Relaxed structures from a DFT study of As substituting for Si at the Σ13 (510)[001] symmetric tilt grain boundary in diamond-cubic Si

They can include metastable forms and reference structures, such as a clean host or a free molecule. Learned potentials proposed many of the starting structures, and made any amorphous part.

A periodic cell (AsSi231, charge +1), relaxed in r2SCAN:
232
Lattice="10.8885 0 0 5.4442 13.8801 0 0 0 31.4618" pbc="T T T"
Si 5.042 6.423 0.219
Si 10.486 6.423 0.218
Si 5.799 10.142 0.284
Si 11.243 10.142 0.284
Si 4.024 8.534 0.517
Si 9.468 8.534 0.517
Si 3.289 4.962 0.941
Si 8.733 4.962 0.941
Si 5.904 2.293 1.012
Si 11.348 2.293 1.013
Si 6.967 6.301 1.738
Si 12.411 6.302 1.738
Si 8 12.913 1.992
Si 13.444 12.913 1.992
Si 6.304 11.192 2.309
Si 11.748 11.192 2.309
Si 4.543 3.693 2.413
Si 9.987 3.693 2.413
Si 8.4 8.022 2.609
Si 13.844 8.022 2.61
Si 1.578 1.039 2.749
Si 7.023 1.039 2.748
Si 9.872 12.279 3.32
Si 15.316 12.279 3.321
Si 5.807 5.303 3.488
Si 11.251 5.304 3.488
Si 3.052 2.571 3.848
Si 8.496 2.572 3.849
Si 7.231 9.669 3.833
Si 12.675 9.669 3.835
Si 4.37 6.984 4.294
Si 9.814 6.984 4.294
Si 0.252 0.055 4.413
Si 5.698 0.055 4.412
Si 1.764 4.222 4.981
Si 7.208 4.223 4.982
Si 8.602 11.181 4.98
Si 14.046 11.182 4.981
Si 5.788 8.575 5.365
Si 11.232 8.575 5.366
Si 4.379 1.599 5.534
Si 9.821 1.599 5.535
Si 7.149 12.813 5.943
Si 12.593 12.814 5.945
Si 3.078 5.9 5.96
Si 8.522 5.902 5.96
Si 5.79 3.192 6.563
Si 11.233 3.192 6.561
Si 4.499 10.133 6.568
Si 9.943 10.135 6.569
Si 7.136 7.498 7.003
Si 12.581 7.495 7.003
Si 3.045 0.495 7.098
Si 8.486 0.497 7.102
Si 4.434 4.846 7.56
Si 9.876 4.845 7.559
Si 5.822 11.77 7.605
Si 11.266 11.772 7.606
Si 8.544 9.057 8.117
Si 13.988 9.055 8.116
Si 1.709 2.101 8.151
Si 7.149 2.102 8.16
Si 5.768 6.451 8.62
Si 11.207 6.452 8.618
Si 9.857 13.332 8.717
Si 15.299 13.327 8.716
Si 3.069 3.75 9.149
Si 8.509 3.759 9.151
Si 7.22 10.694 9.156
Si 12.666 10.693 9.153
Si 5.8 1.042 9.765
Si 11.249 1.04 9.751
Si 4.431 8.014 9.775
Si 9.875 8.016 9.778
Si 7.104 5.35 10.186
Si 12.561 5.353 10.176
Si 13.958 12.248 10.358
Si 8.517 12.25 10.358
Si 4.49 2.737 10.736
Si 9.916 2.702 10.726
Si 5.885 9.642 10.746
Si 11.327 9.647 10.744
Si 2.976 6.9 11.312
Si 8.428 6.89 11.309
Si 7.078 13.833 11.427
Si 12.537 13.837 11.429
Si 11.172 4.397 11.819
Si 5.783 4.377 11.877
Si 4.51 11.152 11.891
Si 9.953 11.154 11.894
Si 3.123 1.594 12.221
Si 8.525 1.641 12.238
Si 7.157 8.544 12.408
Si 12.597 8.553 12.407
Si 4.314 5.919 12.963
Si 9.745 5.916 12.996
Si 5.68 12.794 13.121
Si 11.131 12.795 13.116
As 1.828 3.263 13.297
Si 7.268 3.255 13.315
Si 9.028 9.634 13.422
Si 14.475 9.635 13.421
Si 5.285 7.918 13.741
Si 10.731 7.92 13.741
Si 4.26 0.637 14.008
Si 9.693 0.639 13.98
Si 8.626 4.652 14.719
Si 6.025 1.986 14.791
Si 11.455 1.972 14.825
Si 3.215 4.713 14.75
Si 6.747 12.286 15.215
Si 12.197 12.292 15.214
Si 8.53 10.683 15.449
Si 13.971 10.681 15.447
Si 2.337 0.511 15.519
Si 7.776 0.524 15.518
Si 5.101 3.733 16.034
Si 10.523 3.75 16.023
Si 5.841 7.466 15.953
Si 11.283 7.469 15.955
Si 6.864 5.359 16.256
Si 12.295 5.356 16.266
Si 7.596 8.926 16.676
Si 13.04 8.925 16.677
Si 4.98 11.59 16.753
Si 10.428 11.595 16.751
Si 3.917 7.585 17.473
Si 9.359 7.585 17.475
Si 2.885 0.972 17.734
Si 8.329 0.969 17.732
Si 10.026 2.686 18.05
Si 4.58 2.69 18.056
Si 6.343 10.191 18.152
Si 11.787 10.192 18.152
Si 2.49 5.863 18.354
Si 7.929 5.864 18.353
Si 9.306 12.845 18.487
Si 14.75 12.844 18.488
Si 1.013 1.603 19.062
Si 6.458 1.603 19.061
Si 5.077 8.581 19.227
Si 10.519 8.583 19.227
Si 3.655 4.215 19.577
Si 9.1 4.215 19.569
Si 7.832 11.313 19.589
Si 13.276 11.313 19.59
Si 6.514 6.902 20.036
Si 11.957 6.903 20.034
Si 10.63 13.828 20.153
Si 16.075 13.827 20.154
Si 2.283 2.703 20.721
Si 7.729 2.703 20.718
Si 9.121 9.663 20.723
Si 14.565 9.662 20.722
Si 5.098 5.31 21.107
Si 10.542 5.309 21.104
Si 6.506 12.284 21.276
Si 11.949 12.284 21.275
Si 3.735 1.07 21.686
Si 9.18 1.07 21.685
Si 7.806 7.985 21.701
Si 13.251 7.984 21.7
Si 6.388 3.75 22.307
Si 11.829 3.75 22.308
Si 5.094 10.692 22.304
Si 10.538 10.692 22.305
Si 3.749 6.39 22.743
Si 9.194 6.39 22.741
Si 7.84 13.388 22.841
Si 13.284 13.388 22.84
Si 5.064 2.113 23.345
Si 10.507 2.113 23.346
Si 6.453 9.041 23.303
Si 11.897 9.04 23.302
Si 2.341 4.831 23.855
Si 7.786 4.831 23.855
Si 9.175 11.782 23.898
Si 14.619 11.782 23.897
Si 5.117 7.436 24.36
Si 10.562 7.435 24.359
Si 1.027 0.553 24.458
Si 6.471 0.553 24.458
Si 3.663 3.192 24.891
Si 9.107 3.192 24.892
Si 7.815 10.131 24.897
Si 13.26 10.131 24.896
Si 6.456 5.873 25.515
Si 11.9 5.873 25.515
Si 5.082 12.839 25.499
Si 10.527 12.839 25.5
Si 3.781 8.538 25.925
Si 9.226 8.538 25.924
Si 2.373 1.634 26.094
Si 7.817 1.634 26.095
Si 5.003 4.24 26.48
Si 10.447 4.24 26.48
Si 6.396 11.161 26.477
Si 11.841 11.161 26.477
Si 7.907 6.995 27.047
Si 13.351 6.995 27.047
Si 3.79 0.042 27.165
Si 9.234 0.042 27.165
Si 6.373 2.728 27.626
Si 11.818 2.728 27.626
Si 5.107 9.51 27.611
Si 10.552 9.51 27.61
Si 7.796 12.243 27.971
Si 13.24 12.243 27.971
Si 3.731 5.338 28.139
Si 9.175 5.338 28.139
Si 6.58 7.978 28.711
Si 12.024 7.978 28.711
Si 5.204 1.081 28.849
Si 10.648 1.081 28.849
Si 9.061 10.633 29.046
Si 14.505 10.633 29.046
Si 7.298 4.252 29.15
Si 1.854 4.252 29.15
Si 5.603 5.972 29.467
Si 11.047 5.972 29.467
Si 6.636 13.241 29.722
Si 12.08 13.241 29.722
Si 7.699 9.233 30.446
Si 13.143 9.232 30.446
Si 4.869 11.902 30.519
Si 10.313 11.901 30.52
Si 4.134 1.593 30.942
Si 9.579 1.593 30.942
Si 2.36 3.202 31.176
Si 7.804 3.202 31.175
Si 8.56 13.363 31.241
Si 14.004 13.363 31.241

A periodic cell (AsSi231, charge +1), relaxed in r2SCAN:
232
Lattice="10.8885 0 0 5.4442 13.8801 0 0 0 31.4618" pbc="T T T"
Si 5.045 6.419 0.216
Si 10.489 6.419 0.216
Si 5.802 10.139 0.281
Si 11.246 10.139 0.281
Si 4.027 8.53 0.516
Si 9.471 8.53 0.515
Si 3.292 4.958 0.938
Si 8.736 4.958 0.939
Si 5.907 2.289 1.01
Si 11.351 2.289 1.01
Si 6.97 6.298 1.736
Si 12.414 6.298 1.736
Si 8.003 12.91 1.99
Si 13.447 12.91 1.989
Si 6.308 11.189 2.307
Si 11.752 11.188 2.307
Si 4.546 3.69 2.411
Si 9.99 3.69 2.412
Si 8.403 8.018 2.607
Si 13.847 8.018 2.608
Si 1.581 1.036 2.746
Si 7.027 1.036 2.745
Si 9.876 12.276 3.318
Si 15.319 12.276 3.318
Si 5.81 5.3 3.487
Si 11.254 5.301 3.487
Si 3.054 2.568 3.845
Si 8.499 2.569 3.847
Si 7.234 9.665 3.831
Si 12.678 9.665 3.832
Si 4.373 6.979 4.294
Si 9.817 6.981 4.293
Si 0.254 0.052 4.411
Si 5.702 0.052 4.41
Si 1.766 4.218 4.979
Si 7.211 4.22 4.98
Si 8.605 11.177 4.977
Si 14.049 11.177 4.978
Si 5.791 8.571 5.363
Si 11.236 8.571 5.364
Si 4.383 1.597 5.53
Si 9.823 1.597 5.535
Si 7.15 12.809 5.94
Si 12.597 12.81 5.943
Si 3.08 5.896 5.96
Si 8.526 5.899 5.959
Si 5.792 3.189 6.56
Si 11.234 3.192 6.56
Si 4.5 10.129 6.566
Si 9.945 10.13 6.566
Si 7.137 7.493 7.001
Si 12.581 7.491 7.002
Si 3.047 0.491 7.091
Si 8.489 0.493 7.102
Si 4.439 4.843 7.561
Si 9.876 4.842 7.561
Si 5.824 11.767 7.602
Si 11.271 11.765 7.603
Si 1.713 2.096 8.147
Si 13.991 9.05 8.113
Si 8.548 9.051 8.115
Si 7.152 2.103 8.157
Si 5.77 6.449 8.621
Si 11.211 6.447 8.619
Si 9.857 13.326 8.709
Si 15.301 13.321 8.717
Si 3.058 3.757 9.148
Si 8.514 3.752 9.154
Si 7.218 10.685 9.151
Si 12.667 10.685 9.152
Si 11.24 1.053 9.747
Si 5.808 1.027 9.76
Si 4.43 8.01 9.776
Si 9.872 8.007 9.778
Si 7.104 5.343 10.183
Si 12.55 5.352 10.187
Si 8.528 12.235 10.351
Si 13.958 12.242 10.356
Si 9.925 2.719 10.739
Si 4.526 2.755 10.703
Si 5.887 9.637 10.745
Si 11.329 9.637 10.742
Si 2.981 6.893 11.311
Si 8.426 6.882 11.314
Si 7.056 13.794 11.4
Si 12.543 13.835 11.431
Si 5.786 4.388 11.891
Si 11.218 4.371 11.86
Si 9.954 11.142 11.895
Si 4.515 11.151 11.886
As 3.088 1.641 12.231
Si 8.533 1.637 12.236
Si 7.154 8.537 12.407
Si 12.599 8.546 12.406
Si 4.301 5.913 12.98
Si 9.753 5.902 12.982
Si 5.673 12.795 13.136
Si 11.133 12.787 13.109
Si 7.276 3.251 13.314
Si 1.79 3.272 13.356
Si 9.028 9.623 13.421
Si 14.476 9.634 13.419
Si 5.283 7.913 13.741
Si 10.73 7.909 13.738
Si 4.26 0.616 14.031
Si 9.677 0.635 13.993
Si 3.202 4.657 14.725
Si 8.631 4.653 14.719
Si 6.019 1.994 14.791
Si 11.444 1.966 14.802
Si 6.75 12.277 15.22
Si 12.184 12.286 15.216
Si 8.527 10.671 15.448
Si 13.965 10.678 15.445
Si 2.31 0.514 15.527
Si 7.757 0.516 15.517
Si 5.091 3.743 16.029
Si 10.529 3.744 16.019
Si 5.839 7.46 15.953
Si 11.284 7.46 15.951
Si 12.306 5.35 16.249
Si 6.864 5.353 16.254
Si 7.592 8.918 16.676
Si 13.036 8.92 16.674
Si 4.975 11.589 16.751
Si 10.419 11.585 16.753
Si 3.915 7.582 17.472
Si 9.36 7.579 17.473
Si 2.888 0.972 17.735
Si 8.324 0.972 17.728
Si 10.023 2.689 18.044
Si 4.581 2.692 18.052
Si 6.34 10.187 18.149
Si 11.786 10.187 18.15
Si 2.485 5.86 18.346
Si 7.928 5.861 18.35
Si 9.303 12.843 18.487
Si 14.745 12.846 18.484
Si 1.01 1.604 19.056
Si 6.455 1.603 19.06
Si 5.073 8.579 19.225
Si 10.518 8.578 19.224
Si 3.652 4.215 19.573
Si 9.098 4.213 19.569
Si 7.828 11.311 19.586
Si 13.274 11.312 19.586
Si 6.513 6.9 20.033
Si 11.956 6.899 20.03
Si 16.073 13.828 20.149
Si 10.63 13.827 20.151
Si 2.28 2.702 20.717
Si 7.727 2.703 20.718
Si 9.119 9.66 20.719
Si 14.563 9.661 20.72
Si 5.096 5.309 21.104
Si 10.54 5.308 21.102
Si 6.503 12.284 21.272
Si 11.948 12.283 21.273
Si 3.733 1.069 21.682
Si 9.178 1.069 21.683
Si 7.804 7.983 21.698
Si 13.249 7.982 21.697
Si 6.385 3.75 22.305
Si 11.829 3.749 22.306
Si 5.093 10.691 22.301
Si 10.537 10.69 22.301
Si 3.748 6.389 22.74
Si 9.193 6.389 22.739
Si 7.838 13.386 22.837
Si 13.284 13.386 22.837
Si 5.063 2.111 23.342
Si 10.507 2.111 23.343
Si 6.453 9.04 23.3
Si 11.897 9.039 23.299
Si 2.341 4.829 23.852
Si 7.785 4.829 23.852
Si 9.175 11.781 23.894
Si 14.619 11.781 23.895
Si 5.117 7.434 24.358
Si 10.562 7.434 24.357
Si 1.027 0.551 24.455
Si 6.471 0.551 24.455
Si 3.663 3.191 24.889
Si 9.107 3.191 24.89
Si 7.816 10.129 24.893
Si 13.26 10.129 24.893
Si 6.456 5.871 25.513
Si 11.9 5.871 25.513
Si 5.083 12.837 25.497
Si 10.527 12.837 25.496
Si 3.782 8.537 25.923
Si 9.226 8.536 25.922
Si 2.374 1.631 26.092
Si 7.818 1.631 26.092
Si 5.004 4.238 26.477
Si 10.448 4.238 26.477
Si 6.398 11.159 26.475
Si 11.842 11.158 26.474
Si 7.908 6.992 27.045
Si 13.352 6.992 27.045
Si 3.791 0.039 27.162
Si 9.235 0.039 27.162
Si 6.374 2.726 27.623
Si 11.819 2.726 27.623
Si 5.109 9.508 27.608
Si 10.553 9.508 27.608
Si 7.798 12.24 27.969
Si 13.242 12.24 27.969
Si 3.732 5.336 28.137
Si 9.177 5.336 28.137
Si 6.581 7.975 28.709
Si 12.026 7.975 28.709
Si 5.205 1.078 28.846
Si 10.65 1.078 28.846
Si 9.063 10.63 29.044
Si 14.507 10.63 29.044
Si 1.856 4.248 29.148
Si 7.3 4.249 29.147
Si 5.605 5.969 29.465
Si 11.049 5.969 29.465
Si 6.638 13.238 29.72
Si 12.082 13.238 29.72
Si 7.702 9.229 30.444
Si 13.146 9.229 30.444
Si 4.872 11.898 30.517
Si 10.316 11.898 30.518
Si 4.137 1.59 30.939
Si 9.581 1.59 30.939
Si 2.363 3.199 31.173
Si 7.807 3.199 31.173
Si 8.562 13.359 31.238
Si 14.007 13.359 31.237
